Relaxed structures: Pnma La2TiO5(001) on F-43m SiGe(110)

1 cell of La2TiO5(001) on 2 of SiGe(110), with [010] along [1-10]; the film is strained by +0.6% and −0.2% in the plane and −0.2% along its normal. The learned potential PET-MAD placed the film on the substrate, for up to three pairs of terminations. DFT then relaxed up to 6 Å on each side of the interface, with the rest of the substrate held and the rest of the film rigid, and the same atoms of each slab alone.

The strained slab of Pnma La2TiO5(001) alone (16 La, 40 O and 8 Ti atoms), relaxed in r2SCAN+rVV10:
64
Lattice="3.9106 0 0 0 11.061 0 0 0 35.84" pbc="T T F"
O 1.955 9.518 7.091
La 0 8.181 7.329
O 1.937 3.183 7.588
O 1.957 6.773 7.904
Ti 0.024 3.027 8.027
O 0.002 1.456 8.795
La 1.955 10.927 8.975
O 3.909 9.58 9.211
O 0.004 4.102 9.447
La 1.961 5.592 9.788
O 0.009 6.867 10.512
Ti 0.026 8.623 10.854
O 1.952 9.091 10.858
O 1.954 1.058 11.133
La 3.909 2.456 11.516
O 1.954 4.011 11.831
O 3.909 9.033 12.644
La 1.953 10.567 12.964
O 3.909 0.899 13.404
O 3.909 3.856 13.661
Ti 1.954 4.344 13.704
O 1.954 6.022 14.255
La 3.907 7.566 14.678
O 1.953 8.914 14.831
O 1.953 3.382 15.334
La 3.908 2.033 15.488
O 1.953 0.492 15.912
O 3.909 9.387 16.508
Ti 1.956 9.875 16.464
O 0.001 6.435 16.761
La 1.954 5.037 17.199
O 3.909 3.507 17.518
O 1.954 9.563 18.321
La 3.909 8.029 18.638
O 1.953 6.635 19.075
O 1.954 3.679 19.33
Ti 3.908 3.19 19.373
O 3.909 1.508 19.916
La 1.956 11.028 20.357
O 3.91 9.68 20.509
O 3.909 4.146 21.011
La 1.954 5.497 21.159
O 3.909 7.039 21.595
Ti 3.907 8.719 22.142
O 1.953 9.207 22.183
O 1.951 1.101 22.445
La 3.909 2.5 22.883
O 1.953 4.031 23.2
O 3.909 9.067 24
La 1.952 10.607 24.32
O 3.909 0.945 24.722
O 3.906 3.951 24.975
Ti 1.971 4.442 24.989
O 1.959 6.199 25.273
La 0.002 7.45 26.064
O 1.955 8.96 26.382
O 1.952 3.515 26.659
La 3.909 2.142 26.875
O 1.954 0.554 27.054
Ti 1.952 10.036 27.794
O 0.008 6.259 27.921
O 0.005 9.879 28.235
La 1.952 4.844 28.567
O 3.91 3.529 28.786

The interface (24 Ge, 4 H, 16 La, 40 O, 24 Si and 8 Ti atoms), relaxed in r2SCAN+rVV10:
116
Lattice="3.9106 0 0 0 11.061 0 0 0 64" pbc="T T F"
H 1.962 3.64 7.144
H 1.962 9.171 7.144
H 0.014 0.519 7.174
H 0.014 6.05 7.174
Si 0.007 1.399 8.382
Ge 1.963 2.748 8.397
Si 0.007 6.929 8.382
Ge 1.963 8.278 8.397
Ge 0.007 0.002 10.317
Si 1.961 4.153 10.316
Ge 0.007 5.533 10.317
Si 1.961 9.684 10.316
Si 0.003 1.384 12.269
Ge 1.959 2.766 12.271
Si 0.003 6.914 12.269
Ge 1.959 8.297 12.271
Ge 0 0 14.225
Si 1.955 4.148 14.225
Ge 0 5.53 14.225
Si 1.955 9.678 14.225
Si 0 1.383 16.18
Ge 1.955 2.765 16.18
Si 0 6.913 16.18
Ge 1.955 8.296 16.18
Ge 0 0 18.136
Si 1.955 4.148 18.136
Ge 0 5.53 18.136
Si 1.955 9.678 18.136
Si 0 1.383 20.091
Ge 1.955 2.765 20.091
Si 0 6.913 20.091
Ge 1.955 8.296 20.091
Ge 0 0 22.047
Si 1.955 4.148 22.047
Ge 0 5.53 22.047
Si 1.955 9.678 22.047
Si 0 1.383 24.002
Ge 1.955 2.765 24.002
Si 0 6.913 24.002
Ge 1.955 8.296 24.002
Si 1.956 9.704 25.944
Ge 0 0.031 25.988
Si 1.955 4.134 25.969
Ge 0 5.525 25.971
Ge 1.956 8.2 27.837
Si 0 1.425 27.954
Ge 1.956 2.849 28.004
Si 0.001 6.841 27.984
Si 1.955 9.932 29.406
Si 1.957 4.391 29.882
Ge 3.91 0.045 30.025
Ge 0.002 5.795 30.135
O 1.958 3.37 31.226
La 0.003 2.382 32.089
O 1.957 1.376 33.099
O 0.002 2.295 34.738
Ti 1.968 1.621 34.874
O 1.965 0.016 35.668
La 0.007 9.439 35.887
O 1.963 8.19 35.997
O 1.959 2.666 36.513
La 0.005 3.912 36.726
O 1.961 5.378 37.183
Ti 1.963 7.127 37.554
O 0.006 7.607 37.614
O 0.007 10.562 37.894
La 1.962 0.903 38.273
O 0.006 2.469 38.607
O 1.962 7.458 39.419
La 0.006 8.992 39.739
O 1.962 10.384 40.179
O 1.962 2.281 40.436
Ti 0.007 2.768 40.479
O 0.007 4.447 41.029
La 1.961 5.99 41.453
O 0.006 7.338 41.606
O 0.006 1.806 42.109
La 1.962 0.458 42.262
O 0.007 9.977 42.687
Ti 0.009 8.3 43.239
O 1.962 7.812 43.283
O 1.964 4.86 43.536
La 0.007 3.462 43.974
O 1.962 1.931 44.293
O 0.007 7.988 45.096
La 1.963 6.454 45.413
O 0.006 5.06 45.849
Ti 1.962 1.614 46.148
O 0.007 2.104 46.104
O 1.963 10.994 46.691
La 0.009 9.453 47.132
O 1.963 8.105 47.284
O 1.962 2.571 47.786
La 0.008 3.922 47.934
O 1.962 5.464 48.369
Ti 1.96 7.143 48.917
O 0.006 7.632 48.958
O 0.004 10.586 49.22
La 1.962 0.925 49.658
O 0.006 2.456 49.975
O 1.961 7.437 50.786
La 0.006 9.006 51.133
O 1.962 10.426 51.506
O 1.962 2.295 51.766
Ti 0.012 2.802 51.833
O 0.007 4.55 52.132
La 1.96 6.02 52.7
O 0.005 7.276 52.88
O 0.007 1.754 53.4
La 1.963 0.49 53.503
O 0.006 9.943 53.708
O 1.961 7.714 54.592
Ti 0.005 8.364 54.551
O 0.007 8.642 56.312
O 3.903 5.932 56.498
La 1.957 6.976 56.832

The strained slab of Pnma La2TiO5(001) alone (16 La, 40 O and 8 Ti atoms), relaxed in r2SCAN+rVV10:
64
Lattice="3.9106 0 0 0 11.061 0 0 0 38.4" pbc="T T F"
La 0.006 3.1 7.109
O 1.962 4.157 7.45
O 1.962 1.433 7.542
Ti 1.962 1.589 9.322
O 0.007 2.24 9.305
O 1.963 11.033 10.11
La 0.007 9.431 10.413
O 1.963 8.16 10.49
O 1.963 2.638 11.001
La 0.007 3.906 11.218
O 1.963 5.368 11.73
Ti 1.963 7.121 12.065
O 0.007 7.616 12.127
O 0.007 10.58 12.396
La 1.963 0.927 12.769
O 0.007 2.485 13.115
O 1.963 7.479 13.925
La 0.007 9.012 14.245
O 1.963 10.405 14.685
O 1.963 2.301 14.943
Ti 0.008 2.789 14.985
O 0.008 4.468 15.536
La 1.962 6.011 15.959
O 0.007 7.359 16.112
O 0.007 1.827 16.616
La 1.963 0.478 16.769
O 0.008 9.998 17.193
Ti 0.01 8.32 17.745
O 1.963 7.833 17.79
O 1.965 4.881 18.042
La 0.008 3.482 18.48
O 1.963 1.952 18.799
O 0.008 8.008 19.602
La 1.964 6.475 19.919
O 0.007 5.08 20.356
O 0.008 2.124 20.611
Ti 1.963 1.635 20.654
O 1.964 11.015 21.197
La 0.01 9.473 21.638
O 1.964 8.126 21.79
O 1.963 2.591 22.292
La 0.009 3.942 22.441
O 1.963 5.484 22.876
Ti 1.961 7.164 23.423
O 0.007 7.652 23.465
O 0.005 10.607 23.726
La 1.963 0.946 24.164
O 0.007 2.476 24.482
O 1.962 7.457 25.292
La 0.007 9.027 25.639
O 1.963 10.447 26.012
O 1.963 2.315 26.273
Ti 0.013 2.822 26.34
O 0.008 4.57 26.639
La 1.961 6.041 27.207
O 0.006 7.296 27.387
O 0.009 1.775 27.906
La 1.964 0.51 28.01
O 0.007 9.963 28.215
O 1.962 7.735 29.099
Ti 0.006 8.384 29.057
O 0.008 8.662 30.819
O 3.904 5.952 31.004
La 1.958 6.996 31.338

The interface (24 Ge, 4 H, 16 La, 40 O, 24 Si and 8 Ti atoms), relaxed in r2SCAN+rVV10:
116
Lattice="3.9106 0 0 0 11.061 0 0 0 61.44" pbc="T T F"
H 1.962 3.64 6.826
H 1.962 9.171 6.826
H 0.014 0.519 6.856
H 0.014 6.05 6.856
Si 0.007 1.399 8.063
Ge 1.963 2.748 8.079
Si 0.007 6.929 8.063
Ge 1.963 8.278 8.079
Ge 0.007 0.002 9.998
Si 1.961 4.153 9.998
Ge 0.007 5.533 9.998
Si 1.961 9.684 9.998
Si 0.003 1.384 11.951
Ge 1.959 2.766 11.953
Si 0.003 6.914 11.951
Ge 1.959 8.297 11.953
Ge 0 0 13.907
Si 1.955 4.148 13.907
Ge 0 5.53 13.907
Si 1.955 9.678 13.907
Si 0 1.383 15.862
Ge 1.955 2.765 15.862
Si 0 6.913 15.862
Ge 1.955 8.296 15.862
Ge 0 0 17.817
Si 1.955 4.148 17.817
Ge 0 5.53 17.817
Si 1.955 9.678 17.817
Si 0 1.383 19.773
Ge 1.955 2.765 19.773
Si 0 6.913 19.773
Ge 1.955 8.296 19.773
Ge 0 0 21.728
Si 1.955 4.148 21.728
Ge 0 5.53 21.728
Si 1.955 9.678 21.728
Si 0 1.383 23.684
Ge 1.955 2.765 23.684
Si 0 6.913 23.684
Ge 1.955 8.296 23.684
Si 1.96 4.246 25.591
Ge 0 10.968 25.594
Ge 0.004 5.633 25.689
Si 1.955 9.603 25.692
Ge 1.962 2.58 27.312
Si 0.007 1.288 27.503
Si 0.004 6.983 27.709
Ge 1.961 8.442 27.856
Si 1.943 4.225 28.898
Ge 3.897 5.31 29.542
Si 1.976 10.253 29.659
Ge 0.019 0.586 29.766
O 1.986 9.446 31.124
La 0.037 7.803 31.294
O 1.988 7.343 32.541
O 0.034 9.287 33.128
Ti 1.991 9.583 33.197
O 1.991 0.216 33.768
La 0.036 1.852 34.071
O 1.992 3.111 34.231
O 1.991 8.745 34.842
La 0.037 7.351 34.943
O 1.992 5.964 35.511
O 0.036 3.73 35.84
Ti 1.993 4.19 35.792
O 0.037 0.758 36.107
La 1.992 10.423 36.538
O 0.037 8.826 36.846
O 1.992 3.856 37.65
La 0.037 2.323 37.971
O 1.993 0.93 38.411
Ti 0.038 8.546 38.71
O 1.992 9.034 38.668
O 0.037 6.867 39.261
La 1.991 5.324 39.684
O 0.037 3.976 39.837
O 0.037 9.508 40.341
La 1.992 10.857 40.494
O 0.037 1.337 40.918
Ti 0.039 3.015 41.47
O 1.993 3.502 41.515
O 1.995 6.454 41.767
La 0.038 7.853 42.205
O 1.993 9.383 42.524
O 0.037 3.326 43.327
La 1.993 4.86 43.645
O 0.037 6.254 44.081
O 0.038 9.211 44.336
Ti 1.992 9.7 44.38
O 1.993 0.32 44.922
La 0.039 1.861 45.364
O 1.994 3.209 45.515
O 1.993 8.744 46.017
La 0.038 7.393 46.166
O 1.993 5.851 46.601
Ti 1.99 4.171 47.148
O 0.037 3.683 47.19
O 0.035 0.728 47.451
La 1.992 10.389 47.889
O 0.037 8.858 48.207
O 1.992 3.793 48.988
La 0.036 2.32 49.319
O 1.992 0.856 49.802
Ti 0.042 8.456 50.032
O 1.992 8.932 49.985
O 0.036 6.684 50.217
La 1.99 5.426 50.993
O 0.039 3.928 51.224
O 0.038 9.497 51.602
La 1.993 10.717 51.774
O 0.039 1.252 52.327
Ti 0.037 2.956 52.791
O 1.998 3.312 52.897
O 1.938 6.23 53.119
O 0.041 3.715 54.617
La 1.995 4.879 54.679

The strained slab of Pnma La2TiO5(001) alone (16 La, 40 O and 8 Ti atoms), relaxed in r2SCAN+rVV10:
64
Lattice="3.9106 0 0 0 11.061 0 0 0 38.4" pbc="T T F"
La 0.043 7.891 7.415
O 1.998 9.062 7.489
O 0.041 6.546 8.962
O 0.043 9.44 9.208
Ti 1.997 9.771 9.331
O 1.998 0.424 9.796
La 0.042 1.935 10.418
O 1.997 3.192 10.52
O 1.998 8.781 10.886
La 0.043 7.287 11.116
O 1.999 6.001 11.854
Ti 2 4.229 12.098
O 0.042 3.74 12.153
O 0.042 0.732 12.366
La 1.998 10.351 12.831
O 0.042 8.867 13.138
O 1.998 3.829 13.932
La 0.042 2.296 14.253
O 1.998 0.903 14.693
Ti 0.043 8.519 14.993
O 1.997 9.006 14.95
O 0.043 6.84 15.543
La 1.996 5.297 15.967
O 0.042 3.949 16.12
O 0.042 9.481 16.623
La 1.997 10.829 16.776
O 0.042 1.31 17.201
Ti 0.044 2.987 17.753
O 1.998 3.475 17.797
O 2 6.427 18.05
La 0.043 7.825 18.488
O 1.998 9.356 18.807
O 0.043 3.299 19.61
La 1.998 4.833 19.927
O 0.042 6.227 20.363
O 0.043 9.183 20.618
Ti 1.997 9.673 20.662
O 1.998 0.293 21.204
La 0.044 1.834 21.646
O 1.999 3.182 21.798
O 1.998 8.716 22.3
La 0.043 7.365 22.448
O 1.998 5.823 22.883
Ti 1.996 4.144 23.431
O 0.042 3.655 23.472
O 0.04 0.701 23.734
La 1.997 10.362 24.172
O 0.042 8.831 24.489
O 1.997 3.765 25.27
La 0.041 2.292 25.601
O 1.998 0.829 26.085
Ti 0.047 8.429 26.314
O 1.997 8.905 26.267
O 0.041 6.656 26.5
La 1.995 5.398 27.275
O 0.044 3.901 27.506
O 0.043 9.47 27.885
La 1.999 10.69 28.056
O 0.044 1.225 28.609
Ti 0.043 2.929 29.073
O 2.003 3.285 29.18
O 1.943 6.202 29.401
O 0.046 3.688 30.9
La 2 4.851 30.962
